Relaxed structures from a DFT study of the gas-phase ligand exchange TaF5 + Al(N(CH3)2)3 → Ta(N(CH3)2)F4 + Al(N(CH3)2)2F

They can include metastable forms and fragments. Learned potentials proposed many of the starting structures.

A free molecule (2 C, 4 F, 6 H, 1 N and 1 Ta atoms, singlet), relaxed in ωB97X-D3(BJ):
14
pbc="F F F"
Ta 0.801 1.28 -0.667
C -1.48 -0.105 0.667
H -1.858 0.923 0.573
H -2.171 -0.777 0.129
H -1.475 -0.381 1.735
N -0.134 -0.212 0.111
C 0.443 -1.551 0.197
H 0.513 -1.871 1.25
H 1.454 -1.567 -0.234
H -0.185 -2.273 -0.353
F 0.987 2.712 0.539
F 1.306 0.951 -2.449
F 2.539 0.703 -0.188
F -0.741 2.169 -1.312

The products' complex (1 Al, 6 C, 5 F, 18 H, 3 N and 1 Ta atoms, singlet), relaxed in ωB97X-D3(BJ):
34
pbc="F F F"
Ta -2.059 -0.844 -0.735
F 0.473 2.393 -0.023
F -2.415 -1.687 -2.38
F -0.919 -2.24 -0.161
F -3.486 -1.445 0.335
F -2.958 0.733 -1.229
Al 0.418 0.721 0.102
C -0.486 1.135 -2.554
H -1.028 0.758 -3.437
H -1.073 1.935 -2.091
H 0.474 1.563 -2.883
N -0.24 0.033 -1.59
C 0.669 -0.949 -2.225
H 0.201 -1.375 -3.128
H 0.905 -1.765 -1.534
H 1.612 -0.457 -2.512
C -1.075 -0.559 2.202
H -2.055 -0.872 2.597
H -0.552 0.028 2.973
H -0.48 -1.453 1.989
N -1.251 0.26 0.98
C -2.018 1.479 1.339
H -1.512 2.009 2.161
H -3.036 1.209 1.664
H -2.087 2.162 0.486
C 2.184 -1.405 0.983
H 1.327 -2.036 0.705
H 2.413 -1.611 2.049
H 3.057 -1.757 0.395
N 1.91 -0.004 0.752
C 3.037 0.836 1.117
H 3.945 0.582 0.533
H 2.808 1.897 0.934
H 3.3 0.727 2.188

An intermediate (1 Al, 6 C, 5 F, 18 H, 3 N and 1 Ta atoms, singlet), relaxed in ωB97X-D3(BJ):
34
pbc="F F F"
Ta 2.296 -1.625 -0.69
F 4.135 -1.482 -0.365
F 2.384 -0.451 -2.156
F 2.171 -3.151 -1.738
F 2.015 0.098 0.436
F 2.013 -2.54 0.931
Al 0.21 0.388 0.339
C -0.66 -2.359 -0.082
H -1.715 -2.047 -0.026
H -0.598 -3.284 -0.68
H -0.311 -2.574 0.932
N 0.148 -1.285 -0.707
C -0.403 -1.027 -2.062
H -0.289 -1.919 -2.7
H 0.105 -0.179 -2.531
H -1.476 -0.789 -1.987
C -1.447 1.296 2.44
H -1.052 1.765 3.364
H -1.576 2.096 1.697
H -2.45 0.892 2.684
N -0.553 0.268 1.941
C -0.279 -0.747 2.937
H 0.507 -1.44 2.599
H -1.177 -1.348 3.187
H 0.081 -0.296 3.882
C -1.399 2.179 -1.127
H -1.548 2.039 -2.218
H -2.164 1.572 -0.613
H -1.625 3.241 -0.905
N -0.067 1.805 -0.704
C 0.964 2.565 -1.377
H 0.937 2.423 -2.478
H 0.861 3.652 -1.187
H 1.965 2.263 -1.034
